Relaxed structures from a DFT study of a free-standing (010) film of 6 cation layers cut from monoclinic (P21/c) HfO2; with 2 × (O added as a peroxide) on each face per 26 Å² cell

They can include metastable forms, forms that only their symmetry keeps from distorting, and reference structures, such as a clean host or a free molecule. Many lattices were held, and may come from another functional. Learned potentials proposed many of the starting structures, and made any amorphous part.

A film (12 Hf and 28 O atoms), relaxed in r2SCAN+rVV10:
40
Lattice="5.0868 0 0 0.8486 5.1799 0 0 0 28.8" pbc="T T F"
O 3.101 0.482 6.995
O 4.929 2.101 7.019
O 0.994 3.054 6.992
O 2.794 4.716 7.014
Hf 1.484 1.308 8.144
Hf 4.444 3.882 8.121
O 2.957 2.59 9.042
O 5.928 5.177 8.994
O 5.504 2.658 9.594
O 3.427 5.17 9.562
Hf 4.023 1.249 10.475
Hf 1.891 3.937 10.484
O 0.646 0.62 11.402
O 3.206 2.746 11.662
O 3.161 0.227 12.081
O 0.85 3.351 12.136
Hf 1.72 1.579 12.897
Hf 4.332 3.795 13.33
O 5.072 1.851 13.964
O 2.727 2.788 14.343
O 2.303 0.199 14.457
O 5.497 4.441 14.836
Hf 3.908 1.205 15.47
Hf 2.145 4.169 15.903
O 0.426 0.762 16.665
O 3.586 2.818 16.719
O 2.782 0.156 17.139
O 1.071 3.21 17.399
Hf 1.468 1.347 18.316
Hf 4.448 3.839 18.325
O 5.082 0.068 19.206
O 3.004 2.58 19.238
O 2.535 0 19.759
O 5.505 2.587 19.806
Hf 4.022 1.292 20.679
Hf 1.911 3.899 20.656
O 0.572 0.464 21.808
O 2.372 2.127 21.787
O 3.528 3.072 21.805
O 5.356 4.691 21.782
